Relaxed surfaces of Pd3Cu (P-3m1)

Miller indices refer to the conventional cell with roughly a = 5.5 Å, c = 6.6 Å. A slab's termination, or an adsorbate's site, needn't be the most stable one. Unless it was free, the lattice is the bulk crystal's, which may come from another functional.

A (0001) slab (6 Cu and 18 Pd atoms, net moment 3.6 μB), relaxed in r2SCAN:
24
Lattice="5.4547 0 0 -2.7273 4.7239 0 0 0 25.1856" pbc="T T F"
Pd 1.375 0.794 7.149
Pd 4.079 0.794 7.149
Pd 2.727 3.136 7.149
Pd 0 3.149 7.202
Pd 0 0 9.303
Cu 2.727 0.001 9.292
Cu 1.365 2.361 9.292
Cu 4.09 2.361 9.292
Pd 0 1.587 11.444
Pd 2.727 1.575 11.413
Pd -1.353 3.93 11.444
Pd 1.353 3.93 11.444
Pd 1.375 0.794 13.741
Pd 4.08 0.794 13.741
Pd 2.727 3.137 13.741
Pd 0 3.149 13.773
Pd 0 0 15.883
Cu -1.363 2.362 15.893
Cu 1.363 2.362 15.893
Cu 0 4.723 15.893
Pd 0 1.588 18.037
Pd 2.727 1.575 17.983
Pd -1.352 3.93 18.037
Pd 1.352 3.93 18.037

A (02-21) slab (15 Cu and 45 Pd atoms, net moment 10.3 μB), relaxed in r2SCAN:
60
Lattice="5.4547 0 0 -2.7273 14.0226 0 0 0 23.2335" pbc="T T F"
Pd 2.727 9.301 7.137
Pd -1.356 11.751 7.144
Pd 1.356 11.751 7.144
Pd 0 0.072 7.23
Pd 1.375 2.359 7.164
Pd 4.08 2.359 7.164
Pd 0 4.801 7.157
Pd 2.727 4.791 7.156
Pd 0 9.291 7.165
Cu 2.727 0.088 7.314
Cu -1.338 7.066 7.309
Cu 1.338 7.066 7.309
Cu 1.357 0.826 9.404
Cu 4.097 0.826 9.404
Pd 0 3.071 9.416
Pd 2.727 3.096 9.395
Pd 1.353 5.524 9.405
Pd 4.101 5.524 9.405
Cu 0 7.839 9.425
Pd 2.727 7.834 9.429
Pd -1.353 10.114 9.393
Pd 1.353 10.114 9.393
Pd 2.727 12.548 9.401
Pd 0 12.571 9.377
Cu 0 1.591 11.617
Pd 2.727 1.591 11.617
Pd 1.353 3.878 11.638
Pd 4.101 3.878 11.638
Pd 0 6.347 11.613
Pd 2.727 6.316 11.634
Cu -1.364 8.603 11.617
Cu 1.364 8.603 11.617
Pd 0 10.89 11.6
Pd 2.727 10.858 11.62
Pd -1.374 13.327 11.596
Pd 1.374 13.327 11.596
Pd 0 0.112 13.817
Pd 2.727 0.087 13.839
Cu 1.357 2.357 13.83
Cu 4.097 2.357 13.83
Pd 0 4.658 13.833
Pd -1.374 7.091 13.84
Pd 1.374 7.091 13.84
Pd 0 9.372 13.804
Cu 2.727 9.366 13.808
Pd -1.374 11.682 13.828
Pd 1.374 11.682 13.828
Pd 2.727 4.635 13.857
Cu 2.727 3.095 15.919
Cu -1.389 10.14 15.924
Cu 1.389 10.14 15.924
Pd 0 3.111 16.004
Pd 1.375 0.823 16.069
Pd 4.08 0.823 16.069
Pd 1.371 5.454 16.09
Pd 4.084 5.454 16.09
Pd 0 7.905 16.097
Pd 2.727 7.914 16.069
Pd 0 12.414 16.078
Pd 2.727 12.404 16.076
